Relaxed surfaces of SSeMg2 (Pna21)

Miller indices refer to the conventional cell with roughly a = 7.1 Å, b = 8.2 Å, c = 6.6 Å. A slab's termination, or an adsorbate's site, needn't be the most stable one. Unless it was free, the lattice is the bulk crystal's, which may come from another functional.

A (010) slab (16 Mg, 8 S and 8 Se atoms), relaxed in r2SCAN:
32
Lattice="6.6313 0 0 0 7.142 0 0 0 28.8703" pbc="T T F"
Se 3.282 3.092 7.044
S 6.612 0.504 7.163
Mg 2.272 0.883 7.56
Mg 5.645 2.607 7.655
Mg 2.503 4.11 9.242
Mg 5.94 6.469 9.155
S 0.023 4.111 9.28
Se 3.351 6.542 9.305
Se 0.028 0.606 11.313
S 3.346 3.011 11.306
Mg 5.812 3.033 11.325
Mg 2.61 0.661 11.426
Mg 2.618 4.224 13.317
Se 0.041 4.19 13.437
S 3.355 6.568 13.409
Mg 5.814 6.608 13.448
Mg 2.498 0.534 15.422
Se 3.356 2.952 15.433
S 0.039 0.574 15.461
Mg 5.934 2.918 15.553
Mg 5.925 6.481 17.444
Mg 2.497 4.109 17.545
S 0.031 4.131 17.564
Se 3.344 6.536 17.558
Se 0.035 0.6 19.565
S 3.338 3.031 19.59
Mg 5.819 3.032 19.628
Mg 2.624 0.673 19.715
Mg 2.329 4.535 21.215
Mg 5.588 6.259 21.311
S 3.296 6.638 21.707
Se 6.598 4.05 21.826

A (100) slab (16 Mg, 8 S and 8 Se atoms), relaxed in r2SCAN:
32
Lattice="6.6313 0 0 0 8.2486 0 0 0 26.3371" pbc="T T F"
Se 3.216 7.22 6.98
S 3.262 3.089 7.18
Mg 5.561 7.154 7.659
Mg 5.506 3.153 7.773
Mg 2.524 5.121 8.231
Mg 2.655 1.06 8.33
S 0.027 5.159 8.447
Se 0.036 1.023 8.459
Se 3.373 5.165 10.715
S 3.368 1.029 10.752
Mg 5.948 5.217 10.823
Mg 5.817 0.97 10.904
Mg 2.531 7.279 11.886
Mg 2.657 3.04 11.97
Se 0.071 3.093 12.028
S 0.069 7.22 12.005
S 3.384 3.096 14.332
Se 3.386 7.217 14.309
Mg 5.973 7.164 14.367
Mg 5.846 3.155 14.451
Mg 2.502 5.095 15.433
Mg 2.632 1.093 15.514
Se 0.057 1.04 15.622
S 0.053 5.153 15.585
S 3.343 1.034 17.89
Se 3.352 5.147 17.878
Mg 5.971 5.185 18.007
Mg 5.839 0.997 18.106
Mg 2.19 7.277 18.564
Mg 2.245 3.03 18.678
S 6.578 7.213 19.157
Se 6.532 3.096 19.357

A (110) slab (16 Mg, 8 S and 8 Se atoms), relaxed in r2SCAN with the first 12 atoms held:
32
Lattice="6.6313 0 0 0 10.9109 0 0 0 24.2018" pbc="T T F"
S 3.311 2.735 10.325
Mg 5.769 2.806 10.309
Mg 2.454 8.967 11.124
S 6.627 8.941 11.191
Se 3.311 6.603 11.642
Mg 5.89 6.628 11.573
Mg 2.575 2.026 12.559
Se 6.627 1.955 12.574
Mg 5.89 10.438 12.999
Se 3.311 10.51 12.984
Se 6.627 5.861 13.915
Mg 2.575 5.836 13.984
Se 6.537 8.294 7.042
Se 3.233 5.673 7.455
Mg 2.296 7.975 7.607
Mg 5.62 6.174 7.941
Se 6.529 1.298 8.401
Mg 2.273 1.032 8.973
S 3.304 9.747 8.955
Mg 5.827 9.831 8.96
Mg 2.473 4.99 9.779
S 6.628 5.074 9.852
S 3.3 3.502 14.376
Mg 5.772 3.501 14.477
Mg 5.496 7.606 15.309
Mg 2.49 9.588 15.334
S 6.615 9.737 15.251
S 3.229 7.335 15.758
Mg 2.219 2.319 16.203
Mg 5.576 0.612 16.55
S 6.565 2.752 16.617
Se 3.21 0.272 17.2

A (120) slab (24 Mg, 12 S and 12 Se atoms), relaxed in r2SCAN:
48
Lattice="6.6313 0 0 0 16.4946 0 0 0 22.81" pbc="T T F"
Se 6.58 8.257 7.027
Se 6.568 4.131 7.057
S 6.598 12.361 7.125
S 6.596 16.48 7.153
Mg 2.283 4.212 7.739
Mg 2.221 16.468 7.68
Mg 2.267 8.27 7.82
Mg 2.197 12.279 7.763
Mg 5.85 10.361 8.237
Mg 5.977 14.414 8.222
Mg 5.994 2.007 8.325
Mg 5.867 6.204 8.344
Se 3.38 2.058 8.471
S 3.359 6.229 8.516
S 3.363 10.31 8.513
Se 3.382 14.383 8.473
S 0.074 2.054 10.741
S 0.083 6.166 10.719
Se 0.088 10.314 10.726
Se 0.079 14.455 10.752
Mg 2.527 1.984 10.923
Mg 2.546 6.175 10.853
Mg 2.67 10.382 10.901
Mg 2.651 14.44 10.977
Mg 5.967 4.114 11.833
Mg 5.843 0.076 11.887
Mg 5.985 8.172 11.909
Mg 5.861 12.379 11.957
S 3.39 0.005 12.069
Se 3.395 4.1 12.058
Se 3.404 8.241 12.084
S 3.399 12.389 12.091
Se 0.064 0.002 14.339
Se 0.066 4.171 14.337
S 0.047 8.244 14.297
S 0.044 12.325 14.294
Mg 2.679 0.053 14.485
Mg 2.552 12.351 14.466
Mg 2.662 4.14 14.588
Mg 2.534 8.194 14.573
Mg 5.513 6.276 15.047
Mg 5.583 10.285 14.99
Mg 5.536 2.086 15.13
Mg 5.599 14.343 15.071
S 3.28 2.075 15.657
S 3.282 6.193 15.685
Se 3.265 10.297 15.783
Se 3.252 14.423 15.753

A (320) slab (40 Mg, 20 S and 20 Se atoms), relaxed in r2SCAN:
80
Lattice="6.6313 0 0 0 28.5724 0 0 0 22.7233" pbc="T T F"
Se 3.297 0.328 7.056
S 6.626 10.212 7.097
Se 6.616 17.475 7.081
Se 3.306 21.875 7.105
S 0.004 2.963 7.174
S 3.313 7.683 7.153
S 3.323 14.927 7.217
Se 6.625 24.525 7.168
Mg 2.293 2.551 7.537
Mg 2.264 9.757 7.536
Mg 5.665 0.854 7.573
Mg 5.587 8.141 7.562
Mg 5.616 15.267 7.663
Mg 2.356 17.028 7.689
Mg 5.694 22.279 7.669
Mg 2.388 24.115 7.699
Mg 5.964 11.38 9.106
Se 3.37 4.1 9.224
Mg 5.968 4.072 9.212
Se 0.052 6.554 9.212
Mg 2.649 6.586 9.201
Se 3.369 11.321 9.193
S 0.05 13.741 9.224
Mg 2.527 13.753 9.159
Mg 5.848 18.556 9.252
Mg 2.535 20.782 9.266
Mg 2.663 27.905 9.323
S 3.371 18.47 9.357
S 0.058 20.87 9.368
S 3.375 25.54 9.399
Mg 5.856 25.538 9.37
Se 0.064 27.974 9.374
Mg 2.51 2.881 11.313
S 3.362 7.733 11.3
Mg 5.832 7.723 11.324
Mg 2.637 10.093 11.328
Se 0.044 10.162 11.303
Mg 5.955 14.802 11.318
S 3.36 0.567 11.373
Mg 5.826 0.687 11.41
S 0.044 3 11.35
Se 3.362 14.856 11.361
Se 0.046 17.284 11.362
Mg 2.64 17.338 11.405
Se 3.359 21.978 11.42
Mg 5.953 22.047 11.395
S 0.047 24.407 11.424
Mg 2.516 24.417 11.399
Se 3.38 4.166 13.349
S 0.059 6.6 13.324
Mg 5.979 4.235 13.401
Mg 2.54 6.602 13.353
S 3.374 11.27 13.355
S 0.055 13.67 13.366
Mg 5.85 11.358 13.457
Mg 2.532 13.584 13.471
S 3.366 18.399 13.499
Se 0.054 20.819 13.531
Se 3.367 25.586 13.512
Mg 5.965 25.554 13.523
Se 0.055 28.04 13.499
Mg 2.652 28.068 13.511
Mg 5.842 18.387 13.565
Mg 2.648 20.76 13.618
Mg 5.704 8.025 15.025
Mg 5.671 15.112 15.034
Mg 2.349 2.714 15.15
Mg 2.379 9.861 15.055
Mg 2.301 16.873 15.06
Mg 5.609 1.016 15.186
Mg 5.579 22.383 15.187
Mg 2.271 23.999 15.162
S 3.32 0.604 15.55
S 0.007 17.213 15.507
Se 3.309 7.615 15.555
Se 6.622 10.265 15.618
Se 3.301 14.665 15.642
S 3.311 21.928 15.626
S 6.629 24.457 15.57
Se 6.613 3.239 15.668

A (210) slab (32 Mg, 16 S and 16 Se atoms), relaxed in r2SCAN with the first 24 atoms held:
64
Lattice="6.6313 0 0 0 17.9767 0 0 0 26.8418" pbc="T T F"
Mg 5.769 13.924 11.309
S 3.311 13.968 11.252
Se 6.627 16.334 11.524
Mg 2.575 16.289 11.582
Mg 5.89 2.998 12.024
Se 3.311 3.071 12.031
Se 6.627 5.441 12.348
Mg 2.575 5.514 12.356
Mg 5.89 10.2 12.797
Se 3.311 10.155 12.856
S 6.627 12.521 13.128
Mg 2.454 12.565 13.071
S 3.311 17.269 13.714
Mg 5.769 17.341 13.721
Mg 2.454 1.579 13.936
S 6.627 1.651 13.942
S 3.311 6.399 14.529
Mg 5.769 6.354 14.586
Se 6.627 8.764 14.801
Mg 2.575 8.72 14.859
Mg 5.89 13.405 15.301
Se 3.311 13.478 15.309
Se 6.627 15.848 15.625
Mg 2.575 15.921 15.633
S 3.249 14.364 7.137
S 6.573 16.882 7.362
Mg 5.509 14.79 7.599
Mg 2.203 16.368 7.776
S 3.266 3.561 7.934
Se 6.56 6.091 8.099
Mg 5.559 3.834 8.427
Mg 2.309 5.603 8.642
Se 3.224 10.523 8.563
Se 0.012 13.021 9.048
Mg 2.646 12.962 9.022
Mg 5.602 10.724 9.135
Mg 5.907 17.807 9.487
Se 3.315 17.743 9.589
Mg 2.47 2.19 9.742
S 6.627 2.164 9.832
Mg 5.787 6.919 10.377
S 3.308 6.877 10.451
Mg 2.484 9.207 10.589
S 0.005 9.215 10.688
Se 3.326 2.594 16.116
Mg 5.928 2.584 16.153
Mg 2.476 5.016 16.42
S 6.627 4.963 16.405
S 3.318 9.684 16.984
Mg 5.799 9.74 17.067
S 6.628 12.056 17.21
Mg 2.477 11.986 17.283
Mg 2.29 0.983 17.74
S 3.321 16.777 17.827
Mg 5.835 16.867 17.922
Mg 5.656 6.214 18.247
Se 6.543 1.307 18.259
Mg 2.329 8.071 18.497
Se 3.252 5.774 18.719
Mg 5.614 13.369 18.986
Se 6.563 8.385 19.079
Mg 2.222 15.091 19.209
Se 3.246 12.851 19.547
S 6.573 15.402 19.697

A (210) slab (64 Mg, 32 S and 32 Se atoms), relaxed in r2SCAN:
128
Lattice="6.6313 0 0 0 35.9535 0 0 0 27.6565" pbc="T T F"
S 3.293 32.334 7.09
S 6.616 34.853 7.332
Mg 5.549 32.762 7.572
Mg 2.246 34.333 7.744
S 3.309 3.568 7.913
S 3.298 21.494 7.971
Se 6.6 6.105 8.062
Se 6.602 24.042 8.132
Mg 5.594 3.856 8.441
Mg 5.573 21.805 8.488
Se 3.276 28.467 8.523
Mg 2.337 5.597 8.639
Se 3.284 10.56 8.566
Mg 2.337 23.519 8.704
Se 6.605 13.171 8.943
Mg 2.681 30.909 8.951
Se 0.052 30.998 9.03
Mg 5.67 10.881 9.193
Mg 5.634 28.706 9.171
Se 3.275 17.604 9.385
Mg 5.946 35.804 9.443
Mg 2.367 12.708 9.451
Se 3.357 35.713 9.557
Mg 2.507 2.185 9.703
Mg 2.55 20.014 9.727
S 0.035 2.175 9.837
S 0.046 20.14 9.891
Mg 5.634 17.964 9.974
Mg 5.82 6.979 10.316
S 3.346 6.874 10.445
Mg 5.823 24.913 10.384
S 3.35 24.83 10.481
Mg 2.518 27.16 10.546
Mg 2.508 9.186 10.554
S 0.034 9.262 10.699
S 0.048 27.199 10.723
Mg 5.824 13.934 11.233
S 3.365 31.914 11.173
S 3.347 13.952 11.298
Mg 5.828 31.929 11.294
Mg 2.645 16.329 11.484
Se 0.049 34.344 11.482
Se 0.048 16.345 11.587
Mg 2.637 34.244 11.551
Se 3.362 3.086 11.98
Se 3.367 21.019 12.02
Mg 5.946 3.001 12.052
Mg 5.954 21.012 12.104
Se 0.041 5.467 12.258
Mg 2.625 5.526 12.38
Se 0.055 23.452 12.362
Mg 2.646 23.472 12.407
Se 3.357 10.17 12.804
Se 3.378 28.13 12.789
Mg 5.945 10.193 12.864
Mg 5.956 28.161 12.87
Mg 2.53 30.54 13.027
S 0.043 12.533 13.103
S 0.064 30.502 13.089
Mg 2.508 12.576 13.153
S 3.365 17.257 13.686
S 3.375 35.245 13.673
Mg 5.842 35.325 13.706
Mg 5.82 17.332 13.796
Mg 2.505 1.588 13.86
S 0.049 1.663 13.97
Mg 2.526 19.548 13.95
S 0.06 19.628 13.984
Mg 5.824 6.344 14.503
S 3.358 6.387 14.554
Mg 5.846 24.333 14.629
S 3.38 24.37 14.567
Mg 2.629 8.727 14.793
Mg 2.641 26.712 14.786
Se 0.041 8.749 14.852
Se 0.063 26.743 14.867
Mg 5.962 31.401 15.25
Mg 5.941 13.393 15.276
Se 3.37 31.421 15.295
Se 3.356 13.453 15.398
Mg 2.63 15.919 15.604
Se 0.051 33.854 15.636
Mg 2.639 33.861 15.552
Se 0.046 15.833 15.676
Se 3.364 2.575 16.069
Mg 5.953 20.629 16.106
Mg 5.961 2.59 16.172
Se 3.365 20.529 16.175
S 0.031 4.967 16.359
Mg 2.509 4.985 16.423
Mg 2.512 22.944 16.362
S 0.049 22.959 16.484
S 3.364 27.674 16.933
S 3.35 9.658 16.957
Mg 5.823 9.733 17.102
Mg 5.834 27.713 17.111
S 0.03 12.045 17.212
S 0.034 30.043 17.176
Mg 2.504 11.941 17.341
Mg 2.508 29.96 17.272
Mg 2.318 0.955 17.682
S 3.35 16.744 17.82
S 3.362 34.733 17.766
Mg 5.866 34.859 17.93
Mg 5.822 16.735 17.953
Se 0.041 19.16 18.1
Mg 5.683 6.211 18.206
Mg 2.631 19.069 18.213
Se 6.591 1.315 18.271
Mg 2.354 8.039 18.463
Mg 2.318 26.167 18.485
Se 3.368 23.875 18.627
Se 3.29 5.749 18.713
Mg 5.997 23.964 18.705
Mg 5.652 13.322 19.017
Mg 5.653 31.354 18.953
Se 6.6 8.359 19.09
Se 6.592 26.406 19.133
Mg 2.278 15.064 19.215
Mg 2.257 33.068 19.168
Se 3.287 30.83 19.525
Se 3.285 12.814 19.594
S 6.625 15.351 19.744
S 6.614 33.379 19.686
Mg 5.561 20.539 19.912
Mg 2.234 22.111 20.085
S 3.301 20.02 20.325
S 6.608 22.539 20.567

A (110) slab (32 Mg, 16 S and 16 Se atoms), relaxed in r2SCAN:
64
Lattice="6.6313 0 0 0 21.8217 0 0 0 25.5579" pbc="T T F"
Se 6.598 19.153 6.998
Se 3.291 16.546 7.454
Mg 2.34 18.846 7.642
Mg 5.671 17.065 7.955
Se 6.59 1.246 8.297
Se 6.623 12.17 8.337
Mg 5.873 20.711 8.886
Mg 2.297 0.969 8.985
S 3.326 9.708 8.991
Mg 2.357 11.86 9.049
S 3.358 20.614 8.994
Mg 5.621 10.127 9.355
S 6.626 5.094 9.716
Mg 2.521 15.843 9.763
S 0.05 15.979 9.876
Mg 5.875 2.832 10.143
Mg 5.837 13.69 10.214
S 3.371 2.704 10.295
Mg 2.246 4.84 10.268
S 3.367 13.618 10.386
Mg 2.532 8.952 11.132
S 0.067 19.862 11.111
S 0.049 8.943 11.196
Mg 2.53 19.845 11.196
Mg 5.946 6.574 11.468
Se 3.387 17.47 11.597
Mg 5.974 17.564 11.621
Se 3.367 6.582 11.683
Se 0.059 1.989 12.494
Se 0.069 12.866 12.533
Mg 2.648 2.015 12.558
Mg 2.665 12.919 12.65
Mg 5.981 21.367 12.908
Mg 5.964 10.449 13
Se 3.385 21.42 13.025
Se 3.375 10.475 13.064
Se 0.052 5.882 13.875
Mg 2.658 16.722 13.937
Se 0.071 16.816 13.961
Mg 2.631 5.89 14.09
S 3.365 3.521 14.362
Mg 5.848 3.512 14.426
S 3.382 14.424 14.447
Mg 5.846 14.441 14.361
S 0.051 20.667 15.172
Mg 5.562 7.624 15.29
S 0.055 9.761 15.263
Mg 2.522 20.596 15.344
Mg 2.56 9.632 15.415
S 3.366 18.306 15.682
S 3.31 7.37 15.842
Mg 5.836 18.443 15.794
Mg 2.306 2.337 16.202
Mg 5.673 0.604 16.509
S 0.01 2.756 16.567
Mg 5.612 11.495 16.573
S 0.042 13.671 16.563
Mg 2.557 13.575 16.672
Se 3.308 0.294 17.221
Se 3.275 11.218 17.261
Mg 2.356 17.221 17.603
Mg 5.656 15.44 17.916
Se 6.606 17.74 18.104
Se 3.282 15.133 18.56
